Relaxed structures from a DFT study of these cases:
- an O vacancy with added N near the interface of amorphous Al2O3 on amorphous In3GaZn2O8
- an O vacancy near the interface of amorphous Al2O3 on amorphous In3GaZn2O8

They can include metastable forms and reference structures, such as a clean host or a free molecule. Learned potentials proposed many of the starting structures, and made any amorphous part.

A periodic cell (Al52Ga10In30NO157Zn20, charge +1), relaxed in r2SCAN:
270
Lattice="11 0 0 0 11 0 0 0 26.1985" pbc="T T T"
O 0.329 10.059 0.212
O 7.533 9.478 0.255
In 8.236 3.506 0.426
O 5.54 7.159 0.631
In 2.55 3.746 0.677
Zn 6.922 0.238 0.818
Zn 3.587 0.338 0.767
O 9.217 5.173 1.034
Ga 5.731 5.27 1.072
In 3.464 7.454 1.099
In 9.387 9.098 1.094
O 5.972 3.179 1.169
O 1.314 7.723 1.153
O 3.855 5.216 1.437
In 0.083 6.024 1.431
Zn 0.045 2.409 1.639
O 9.177 2.221 1.732
O 3.269 9.675 1.74
O 3.292 2.026 1.923
Zn 1.331 9.701 1.964
O 1.029 3.973 2.285
O 5.857 0.106 2.446
O 9.447 7.484 2.427
O 0.864 0.781 2.581
O 8.859 10.499 2.602
Zn 8.459 5.717 2.743
In 5.329 2.114 2.819
O 6.522 5.633 2.78
O 3.932 7.27 3.169
Zn 4.132 5.194 3.437
Ga 10.333 0.083 3.53
Ga 2.346 1.525 3.481
Zn 8.877 2.714 3.559
O 0.572 6.509 3.632
In 4.291 9.456 3.566
O 0.253 9.429 3.652
O 7.159 1.963 3.965
O 9.441 4.494 4.041
Ga 10.196 7.732 4.141
O 4.709 3.526 4.233
O 6.152 8.93 4.24
In 7.277 10.696 4.17
O 3.579 0.378 4.289
In 0.649 4.438 4.335
Zn 2.316 7.125 4.301
O 10.027 1.478 4.64
In 6.426 6.892 4.596
O 2.659 5.291 4.842
O 1.774 2.571 4.888
O 8.547 7.124 5.041
O 2.96 8.719 5.238
Zn 1.187 9.479 5.396
O 8.839 10.145 5.618
In 6.333 2.88 5.656
O 6.86 4.99 5.705
O 10.85 8.093 5.927
O 6.394 0.5 6.039
Zn 4.352 0.49 6.057
In 8.966 4.994 6.088
In 3.165 3.863 6.175
O 0.111 4.84 6.336
O 5.184 6.94 6.305
In 9.127 1.023 6.515
Zn 1.182 1.572 6.507
O 4.537 2.36 6.636
O 8.138 2.957 6.805
In 8.878 8.402 6.883
O 1.196 10.649 6.882
Zn 0.4 6.565 7.087
In 3.89 8.259 7.135
Zn 5.878 5.474 7.339
O 10.616 1.967 7.496
O 4.326 10.308 7.639
O 2.13 2.832 7.732
O 9.361 6.427 7.695
O 1.789 7.765 7.887
O 7.176 8.76 8.044
O 4.18 4.709 8.079
In 6.454 10.783 8.064
Ga 0.905 9.464 8.228
O 8.378 0.571 8.482
In 4.003 2.542 8.707
O 10.164 9.142 8.831
In 7.809 2.79 8.909
O 5.959 1.732 8.979
O 6.839 4.837 8.96
In 0.368 3 9.054
Zn 8.646 5.617 9.296
O 4.369 8.027 9.252
O 9.495 3.89 9.783
Zn 2.276 7.536 9.832
O 1.798 9.661 9.848
In 3.929 10.13 9.844
In 6.545 8.153 9.938
O 3.227 1.104 10.022
In 4.805 5.235 10.037
In 9.222 0.123 10.325
O 6.053 10.191 10.278
O 10.84 1.365 10.418
O 1.732 3.675 10.437
Ga 10.133 8.055 10.37
O 8.483 7.191 10.502
O 0.517 6.911 10.618
Zn 1.469 0.437 10.666
O 4.579 3.296 10.733
Zn 5.987 1.832 10.987
O 7.977 1.785 10.958
O 3.177 6.306 11.058
O 5.976 6.495 11.197
Ga 2.975 2.715 11.577
O 9.787 9.467 11.615
In 1.403 5.286 11.759
In 9.331 3.095 11.917
O 3.714 9.5 11.962
Zn 7.794 6.365 12.195
In 4.456 7.466 12.327
O 2.092 1.247 12.351
Zn 5.548 10.369 12.495
O 5.231 1.225 12.634
O 7.898 4.512 12.616
O 6.266 8.589 12.647
O 10.744 4.436 12.729
O 2.78 4.069 12.84
O 10.005 1.483 13.254
Ga 9.939 8.884 13.381
Ga 0.812 1.411 13.617
In 2.451 9.5 13.612
O 8.66 7.456 13.734
O 0.643 8.229 13.682
O 3.348 7.585 14.014
Ga 5.839 1.921 14.208
O 5.566 3.778 14.188
Al 7.37 4.186 14.278
Zn 3.758 4.406 14.372
O 7.629 2.381 14.463
Al 0.031 4.295 14.463
In 6.993 8.68 14.56
O 6.324 10.625 14.641
O 1.22 10.885 14.564
O 0.905 2.812 14.771
O 1.24 5.503 14.791
O 9.384 9.943 14.809
N 9.247 4.625 15.126
O 7.028 5.815 15.099
Al 0.836 7.172 15.112
In 9.108 1.105 15.177
Al 8.752 6.459 15.393
O 3.133 9.499 15.677
O 3.956 5.832 15.822
O 10.245 7.384 15.854
Al 3.64 7.735 15.868
O 5.553 7.763 15.912
O 5.197 1.579 15.97
Al 6.132 0.112 16.322
O 2.955 3.563 16.251
Al 5.67 5.897 16.275
Al 9.753 9.039 16.343
Al 1.829 10.54 16.259
O 1.96 7.184 16.438
Al 1.256 2.619 16.533
Al 2.235 5.291 16.498
O 8.052 8.357 16.496
O 10.387 1.98 16.685
O 8.931 5.016 16.702
O 7.846 0.362 16.799
O 2.123 1.143 16.862
Al 4.471 2.904 16.931
O 0.285 9.786 16.942
O 0.552 4.252 17.03
O 5.693 4.209 17.081
Al 9.812 3.522 17.346
O 5.521 9.868 17.399
Al 6.501 8.253 17.457
O 8.054 2.911 17.734
O 6.694 6.377 17.813
Al 7.237 4.475 17.895
O 3.96 7.774 17.895
O 2.595 10.263 18.22
Al 7.919 1.262 18.325
O 2.466 5.332 18.308
Al 4.104 9.435 18.353
O 4.192 2.113 18.467
Al 2.554 1.153 18.71
Al 0.838 9.641 18.671
O 1.407 2.58 18.763
Al 2.685 6.978 18.839
Al 1.072 4.404 18.997
O 6.46 0.659 19.139
O 10.162 3.518 19.145
O 1.321 8.028 19.179
O 6.795 8.5 19.207
O 10.123 9.119 19.223
O 10.965 5.781 19.349
O 9.311 0.917 19.365
Al 10.871 1.872 19.526
O 0.774 0.225 19.56
O 7.644 4.822 19.583
Al 7.225 6.746 19.627
Al 10.642 7.467 19.887
Al 5.077 1.605 19.957
Al 9.427 5.058 19.991
O 8.913 6.858 20.078
O 4.528 9.404 20.134
Al 9.46 10.372 20.243
Al 6.364 9.998 20.258
O 3.349 0.923 20.388
O 3.407 6.776 20.473
O 5.912 6.339 20.804
O 1.772 4.349 20.857
O 5.91 2.911 20.967
O 7.946 10.218 21.039
Al 4.802 7.765 21.237
O 0.411 1.927 21.264
O 5.562 0.417 21.365
Al 0.924 0.209 21.462
Al 5.951 4.665 21.455
Al 3.785 10.528 21.467
O 9.813 4.636 21.646
Al 2.867 5.541 21.597
O 0.131 7.438 21.602
O 2.071 9.858 21.551
O 10.386 10.407 21.724
O 6.148 8.774 21.927
Al 1.331 3.132 22.072
O 4.259 4.598 22.231
Al 6.478 1.71 22.316
Al 1.672 8.178 22.376
Al 0.074 5.784 22.541
O 3.604 8.24 22.549
Al 7.517 9.581 22.633
O 8.135 2.313 22.705
O 7.127 4.873 22.844
O 1.849 6.323 22.8
O 2.712 2.418 23
Al 8.778 4.115 22.994
O 0.616 4.071 23.341
O 3.96 10.924 23.282
O 0.972 0.421 23.427
Al 10.411 10.009 23.427
O 6.982 0.088 23.549
O 8.934 8.913 23.468
Al 4.064 3.413 23.552
O 5.539 2.431 23.684
O 9.755 5.902 23.759
Al 2.611 0.852 23.866
O 0.703 8.808 23.852
O 4.957 6.406 24.095
Al 4.097 7.882 24.192
Al 8.523 1.52 24.272
Al 6.514 5.765 24.276
Al 9.195 7.397 24.423
Al 5.378 10.786 24.351
O 9.799 0.324 24.573
O 9.317 3.365 24.612
O 5.34 9.079 24.805
O 7.507 7.122 24.863
Al 0.052 3.836 24.976
O 3.961 3.381 25.326
O 2.775 8.035 25.335
Al 0.5 0.596 25.37
O 2.321 0.602 25.545
Al 5.652 2.585 25.602
O 6.561 4.598 25.601
Al 0.98 8.402 25.62
O 7.427 1.787 25.655
O 5.159 0.757 25.827
O 10.22 7.768 25.803
Al 6.5 8.219 25.842
O 0.43 2.318 25.873
O 0.989 4.946 25.981

A periodic cell (Al52Ga10In30NO157Zn20, charge +1), relaxed in r2SCAN:
270
Lattice="11 0 0 0 11 0 0 0 26.1985" pbc="T T T"
O 0.333 10.066 0.214
O 7.549 9.486 0.25
In 8.235 3.531 0.422
O 5.535 7.172 0.619
In 2.564 3.747 0.66
Zn 3.619 0.337 0.793
Zn 6.957 0.252 0.826
O 9.232 5.192 1.016
Ga 5.732 5.285 1.057
In 3.464 7.462 1.114
In 9.396 9.099 1.092
O 5.992 3.201 1.16
O 1.312 7.734 1.164
O 3.858 5.223 1.428
In 0.098 6.027 1.441
Zn 0.045 2.428 1.637
O 9.178 2.241 1.724
O 3.275 9.671 1.752
O 3.3 2.037 1.927
Zn 1.339 9.716 1.967
O 1.039 3.986 2.279
O 5.852 0.121 2.433
O 9.448 7.494 2.43
O 0.863 0.794 2.561
O 8.854 10.516 2.582
Zn 8.463 5.731 2.727
In 5.345 2.13 2.8
O 6.53 5.643 2.762
O 3.926 7.26 3.18
Zn 4.122 5.187 3.431
Ga 10.331 0.097 3.504
Ga 2.34 1.536 3.479
Zn 8.867 2.724 3.553
O 0.566 6.515 3.639
O 0.249 9.444 3.65
In 4.274 9.443 3.592
O 7.162 1.962 3.962
O 9.438 4.503 4.023
Ga 10.192 7.742 4.147
O 4.71 3.523 4.214
O 6.153 8.914 4.203
In 7.26 10.694 4.157
O 3.515 0.345 4.295
In 0.645 4.436 4.327
Zn 2.307 7.121 4.313
O 10.042 1.49 4.619
In 6.421 6.884 4.586
O 2.657 5.289 4.839
O 1.764 2.576 4.889
O 8.542 7.129 5.041
O 2.95 8.701 5.261
Zn 1.191 9.497 5.388
In 6.302 2.866 5.646
O 8.813 10.149 5.608
O 6.846 4.987 5.692
O 10.845 8.11 5.932
O 6.315 0.47 5.989
Zn 4.29 0.484 6.059
In 8.954 4.985 6.072
In 3.135 3.88 6.196
O 0.103 4.84 6.318
O 5.203 6.954 6.316
In 9.158 1.034 6.484
Zn 1.163 1.593 6.522
O 4.495 2.361 6.617
O 8.124 2.942 6.758
In 8.858 8.402 6.881
O 1.175 10.659 6.883
Zn 0.384 6.563 7.067
In 3.888 8.23 7.164
Zn 5.871 5.468 7.334
O 10.603 1.997 7.52
O 4.287 10.276 7.63
O 2.11 2.841 7.741
O 9.358 6.42 7.679
O 1.789 7.74 7.896
In 6.422 10.751 8.004
O 4.169 4.718 8.08
O 7.19 8.756 8.104
Ga 0.92 9.454 8.217
O 8.353 0.544 8.393
In 3.983 2.546 8.704
O 10.168 9.134 8.813
O 5.938 1.709 8.887
In 7.778 2.751 8.858
O 6.822 4.799 8.94
In 0.378 3.008 9.11
Zn 8.622 5.58 9.256
O 4.397 8.025 9.313
O 9.432 3.833 9.746
Zn 2.241 7.475 9.835
O 1.792 9.629 9.849
In 3.916 10.103 9.85
O 3.242 1.076 10.001
In 6.568 8.204 10.039
In 4.825 5.186 10.054
In 9.27 0.037 10.168
O 6.019 10.278 10.25
Ga 10.139 8.008 10.338
O 10.839 1.321 10.372
O 1.848 3.702 10.408
O 8.487 7.159 10.454
Zn 1.48 0.423 10.656
O 4.642 3.23 10.725
O 0.504 6.862 10.66
Zn 5.936 1.558 10.888
O 7.93 1.627 10.886
O 3.171 6.276 11.052
O 6.016 6.431 11.226
O 9.848 9.468 11.531
Ga 3.021 2.706 11.582
In 9.23 2.894 11.853
In 1.401 5.243 11.854
O 3.664 9.518 12.014
Zn 7.878 6.263 12.151
In 4.447 7.482 12.232
O 2.094 1.252 12.316
O 10.909 3.832 12.447
O 6.213 8.641 12.544
O 5.127 1.267 12.662
Zn 5.446 10.393 12.703
O 8.127 4.505 12.797
O 2.948 4.088 12.853
O 10 1.258 13.217
Ga 9.906 8.864 13.28
O 8.64 7.524 13.488
Ga 0.801 1.35 13.57
In 2.415 9.402 13.655
O 0.588 8.305 13.793
O 0.768 5.589 14.043
O 3.45 7.489 14.004
Ga 5.727 2.12 14.139
O 7.548 2.254 14.226
Al 10.97 4.059 14.179
Zn 3.925 4.652 14.281
O 5.734 3.968 14.409
In 7.065 8.488 14.449
Al 7.664 4.07 14.454
O 6.409 10.45 14.637
O 1.299 10.898 14.59
O 1.104 2.798 14.664
O 9.341 9.798 14.824
In 8.866 0.873 14.946
Al 0.677 6.998 14.998
N 9.499 3.808 15.337
O 7.44 5.638 15.485
O 3.07 9.381 15.719
Al 3.645 7.637 15.845
O 5.222 1.557 15.903
O 4.082 5.783 15.923
O 5.683 7.656 15.891
O 9.929 2.424 16.028
O 10.21 7.234 15.98
O 1.935 6.859 16.196
Al 6.13 0.057 16.258
O 3.111 3.54 16.304
Al 9.81 8.97 16.34
Al 1.819 10.528 16.282
Al 1.501 2.736 16.356
Al 5.812 5.788 16.359
Al 8.671 6.483 16.491
Al 2.447 5.213 16.72
O 8.149 8.261 16.733
O 7.82 0.351 16.782
O 1.869 1.165 16.94
Al 4.605 2.848 16.986
O 0.73 4.234 17.014
O 0.284 9.756 16.962
Al 9.775 3.745 17.284
O 5.737 4.181 17.288
O 5.487 9.835 17.352
Al 6.478 8.271 17.498
O 8.898 5.26 17.744
O 8.032 2.906 17.833
O 6.646 6.425 17.942
O 3.881 7.768 17.857
Al 7.249 4.431 18.197
O 2.596 10.299 18.19
Al 7.911 1.242 18.324
O 4.194 1.994 18.447
Al 4.084 9.433 18.351
O 2.572 5.327 18.466
Al 0.844 9.662 18.704
Al 2.505 1.153 18.783
O 1.475 2.614 18.953
Al 2.727 6.991 18.969
O 6.464 0.626 19.149
O 10.213 3.505 19.088
Al 1.137 4.389 19.12
O 1.346 8.036 19.147
O 6.792 8.569 19.238
O 9.361 0.907 19.307
O 10.163 9.129 19.281
O 0.056 5.787 19.411
O 0.808 0.252 19.59
Al 10.896 1.911 19.598
Al 7.202 6.85 19.73
O 7.47 4.786 19.919
Al 9.433 5.079 19.891
Al 10.675 7.469 19.909
Al 5.066 1.566 19.986
O 8.924 6.86 20.02
O 4.508 9.402 20.133
Al 6.364 10.03 20.297
Al 9.478 10.395 20.266
O 3.34 0.914 20.439
O 3.412 6.826 20.576
O 1.804 4.385 20.947
O 5.902 6.434 20.876
O 5.894 2.867 20.969
O 7.963 10.256 21.056
O 0.393 1.942 21.334
Al 6.109 4.672 21.343
Al 4.81 7.81 21.317
O 5.561 0.397 21.383
Al 0.941 0.23 21.518
Al 3.776 10.508 21.511
O 9.836 4.664 21.583
O 0.155 7.456 21.614
O 2.054 9.851 21.552
Al 2.93 5.55 21.688
O 10.393 10.442 21.752
O 6.162 8.831 21.946
Al 1.348 3.141 22.118
O 4.344 4.606 22.218
Al 6.5 1.71 22.319
Al 1.681 8.196 22.411
Al 0.098 5.786 22.515
O 3.615 8.332 22.596
O 8.161 2.328 22.687
Al 7.537 9.621 22.655
O 7.162 4.89 22.835
O 1.872 6.355 22.845
O 2.736 2.451 23.026
Al 8.818 4.157 22.963
O 3.967 10.954 23.31
O 1.015 0.441 23.448
O 0.604 4.093 23.352
Al 4.125 3.429 23.53
O 8.944 8.924 23.475
Al 10.411 10.021 23.451
O 6.996 0.113 23.557
O 5.569 2.418 23.692
O 9.758 5.912 23.721
Al 2.642 0.897 23.911
O 0.708 8.831 23.868
O 4.966 6.456 24.063
Al 6.513 5.779 24.245
Al 4.108 7.925 24.228
Al 8.558 1.573 24.271
Al 9.201 7.395 24.419
Al 5.396 10.819 24.365
O 9.818 0.352 24.574
O 9.325 3.388 24.602
O 5.354 9.113 24.825
O 7.511 7.13 24.855
Al 0.053 3.859 24.988
O 3.987 3.398 25.311
Al 0.517 0.611 25.385
O 2.778 8.057 25.356
O 2.335 0.63 25.584
Al 5.672 2.6 25.6
O 6.556 4.619 25.582
Al 0.982 8.411 25.632
O 7.449 1.804 25.653
O 5.175 0.78 25.842
O 10.227 7.768 25.797
Al 6.513 8.229 25.842
O 0.437 2.338 25.872
O 1.004 4.964 25.982

A periodic cell (Al52Ga10In30NO157Zn20, charge +2, net moment 1 μB), relaxed in r2SCAN:
270
Lattice="11 0 0 0 11 0 0 0 26.1985" pbc="T T T"
O 0.308 10.062 0.218
O 7.527 9.47 0.258
In 8.224 3.501 0.429
O 5.54 7.158 0.639
In 2.544 3.77 0.658
Zn 6.917 0.228 0.832
Zn 3.56 0.356 0.778
O 9.213 5.174 1.021
Ga 5.727 5.271 1.066
In 3.465 7.462 1.105
In 9.381 9.109 1.103
O 5.967 3.183 1.184
O 1.314 7.73 1.164
O 3.85 5.226 1.435
In 0.079 6.03 1.424
Zn 0.045 2.444 1.639
O 9.18 2.239 1.745
O 3.261 9.69 1.744
O 3.29 2.054 1.913
Zn 1.324 9.709 1.959
O 1.024 4.01 2.281
O 9.443 7.489 2.428
O 5.857 0.113 2.464
O 0.86 0.802 2.574
O 8.852 10.525 2.599
Zn 8.449 5.732 2.722
In 5.317 2.123 2.837
O 6.515 5.639 2.788
O 3.969 7.285 3.166
Zn 4.148 5.217 3.427
Ga 10.324 0.118 3.525
Ga 2.343 1.543 3.46
In 4.321 9.497 3.545
Zn 8.883 2.753 3.561
O 0.584 6.538 3.641
O 0.236 9.454 3.633
O 7.163 1.997 3.962
O 9.447 4.534 4.041
Ga 10.202 7.754 4.131
In 7.285 10.727 4.17
O 3.622 0.442 4.271
O 4.707 3.55 4.256
In 0.653 4.473 4.338
Zn 2.342 7.152 4.281
O 6.161 8.965 4.274
O 10.041 1.518 4.645
In 6.422 6.923 4.589
O 2.664 5.323 4.839
O 1.776 2.598 4.86
O 8.549 7.159 5.043
O 3.003 8.754 5.197
Zn 1.217 9.49 5.337
O 8.86 10.189 5.599
In 6.367 2.905 5.668
O 6.859 5.017 5.715
O 10.872 8.131 5.912
Zn 4.355 0.54 6.056
O 6.426 0.564 6.051
In 3.206 3.849 6.099
In 8.969 5.064 6.073
O 5.215 6.994 6.332
O 0.109 4.844 6.364
In 9.116 1.063 6.507
Zn 1.209 1.563 6.451
O 4.572 2.396 6.672
O 8.197 3.008 6.821
O 1.399 10.657 6.807
In 8.896 8.459 6.86
Zn 0.435 6.603 7.057
In 3.927 8.345 7.109
Zn 5.868 5.499 7.335
O 10.697 1.713 7.587
O 2.124 2.878 7.661
O 9.394 6.499 7.671
O 4.343 10.378 7.65
O 1.846 7.824 7.84
O 7.208 8.847 8.039
O 4.202 4.745 8.13
In 6.443 10.86 8.074
Ga 0.977 9.536 8.166
O 8.35 0.655 8.494
In 3.959 2.629 8.73
O 10.218 9.268 8.757
In 7.799 2.843 8.922
In 0.362 3.041 8.947
O 5.925 1.826 9.021
O 6.881 4.87 8.954
Zn 8.681 5.677 9.252
O 4.391 8.136 9.29
O 9.541 3.95 9.726
Zn 2.425 7.614 9.757
O 1.831 9.754 9.812
In 6.617 8.26 9.937
In 3.955 10.231 9.879
O 3.209 1.19 10.058
In 4.924 5.222 10.056
In 9.246 0.195 10.296
O 1.812 3.674 10.304
Ga 10.206 8.173 10.276
O 6.068 10.291 10.268
O 8.578 7.288 10.419
O 10.804 1.519 10.5
O 0.61 7.033 10.459
Zn 1.414 0.488 10.632
O 4.557 3.351 10.877
Zn 5.971 1.813 11.006
O 7.979 1.848 10.977
O 3.265 6.315 11.043
O 6.104 6.54 11.144
In 1.392 5.357 11.421
Ga 2.916 2.717 11.586
O 9.98 9.559 11.573
In 9.439 3.088 11.868
O 3.724 9.525 12.016
Zn 7.966 6.439 12.119
In 4.592 7.565 12.205
O 2.009 1.26 12.336
O 10.886 4.444 12.566
O 8.018 4.574 12.585
O 6.334 8.66 12.642
O 5.194 1.285 12.686
Zn 5.552 10.417 12.73
O 2.492 4.089 12.916
O 9.945 1.46 13.323
Ga 10.015 8.857 13.323
O 8.738 7.53 13.534
Ga 0.752 1.185 13.638
In 2.447 9.266 13.605
O 0.667 8.046 13.746
O 5.418 4.022 14.017
Al 0.842 4.107 14.001
Zn 3.747 5.107 13.998
O 3.562 7.307 13.968
Al 7.189 4.242 14.066
Ga 5.668 2.136 14.209
O 7.505 2.542 14.51
O 1.218 10.671 14.531
In 7.215 8.614 14.563
O 6.362 10.537 14.619
O 1.07 2.57 14.764
O 9.418 9.867 14.799
O 1.575 5.447 14.858
In 8.956 1.077 15.163
Al 0.835 7.026 15.203
O 7.395 5.533 15.306
N 10.367 4.532 15.411
O 3.201 9.393 15.592
O 5.087 1.595 15.904
O 4.115 5.784 15.913
O 5.719 7.645 15.875
Al 3.783 7.679 15.892
Al 9.041 5.848 16.023
O 10.225 7.199 15.969
Al 6.028 0.084 16.241
Al 1.855 10.402 16.247
Al 9.766 8.938 16.333
O 2.814 3.52 16.448
Al 5.836 5.814 16.367
O 2.058 7.157 16.438
Al 2.489 5.285 16.503
Al 1.153 2.528 16.554
O 0.038 4.222 16.616
O 8.083 8.49 16.639
O 10.229 1.921 16.715
O 7.708 0.389 16.761
O 2 1.027 16.873
O 0.308 9.64 16.928
Al 4.383 2.874 16.982
O 5.657 4.144 17.19
O 5.464 9.824 17.334
Al 9.517 3.343 17.53
O 8.74 4.981 17.526
Al 6.532 8.268 17.479
O 6.611 6.379 17.939
O 3.995 7.723 17.901
O 7.837 2.757 17.954
Al 7.127 4.372 18.174
O 2.594 10.156 18.18
O 2.34 5.303 18.295
Al 7.801 1.082 18.384
Al 4.126 9.385 18.39
O 4.12 1.995 18.474
O 1.274 2.639 18.606
Al 2.464 1.061 18.699
Al 0.82 9.574 18.672
Al 2.68 6.952 18.835
O 6.356 0.507 19.199
O 10.041 3.399 19.242
O 1.288 7.948 19.163
O 6.773 8.536 19.245
O 9.267 0.782 19.348
Al 1.16 4.364 19.257
O 10.135 9.064 19.277
O 0.808 0.228 19.482
Al 10.798 1.797 19.521
O 10.982 5.659 19.457
Al 7.158 6.796 19.683
O 7.417 4.727 19.9
Al 10.629 7.388 19.897
Al 4.995 1.524 19.999
Al 9.353 4.988 19.979
O 8.883 6.771 19.971
O 4.481 9.354 20.17
Al 9.408 10.278 20.287
O 3.26 0.863 20.415
Al 6.315 9.96 20.352
O 3.38 6.724 20.468
O 1.883 4.242 20.909
O 5.878 6.391 20.867
O 5.843 2.823 20.974
O 7.913 10.191 21.111
O 0.446 1.906 21.212
Al 6.072 4.635 21.346
Al 4.758 7.748 21.276
O 5.486 0.364 21.425
Al 0.939 0.187 21.456
O 2.022 9.789 21.523
Al 3.734 10.468 21.512
O 0.072 7.407 21.619
O 9.767 4.635 21.66
Al 2.921 5.508 21.652
O 10.387 10.409 21.717
O 6.103 8.776 21.974
Al 1.343 3.059 22.128
O 4.325 4.583 22.229
Al 6.441 1.672 22.326
Al 1.628 8.137 22.385
Al 0.034 5.751 22.555
O 3.558 8.212 22.566
O 8.11 2.268 22.696
Al 7.484 9.552 22.704
O 7.123 4.844 22.846
O 1.817 6.279 22.779
O 2.74 2.407 23.028
Al 8.742 4.053 22.988
O 0.583 4.028 23.331
O 3.91 10.871 23.323
O 0.979 0.433 23.395
Al 10.402 10 23.424
Al 4.105 3.411 23.548
O 8.933 8.893 23.484
O 6.965 0.071 23.589
O 5.539 2.382 23.712
O 9.783 5.879 23.819
Al 2.601 0.852 23.898
O 0.691 8.801 23.857
O 4.938 6.405 24.111
Al 4.085 7.883 24.21
Al 8.488 1.49 24.279
Al 6.495 5.749 24.26
Al 9.195 7.376 24.45
Al 5.35 10.783 24.377
O 9.794 0.317 24.562
O 9.281 3.34 24.607
O 7.494 7.111 24.849
O 5.334 9.072 24.816
Al 0.009 3.854 24.974
O 3.969 3.388 25.325
O 2.762 8.041 25.345
Al 0.467 0.608 25.389
O 2.281 0.613 25.567
Al 5.642 2.575 25.625
O 6.552 4.591 25.6
Al 0.969 8.404 25.631
O 7.416 1.766 25.681
O 10.216 7.766 25.826
Al 6.5 8.207 25.843
O 5.134 0.752 25.851
O 0.392 2.332 25.871
O 0.978 4.954 25.964
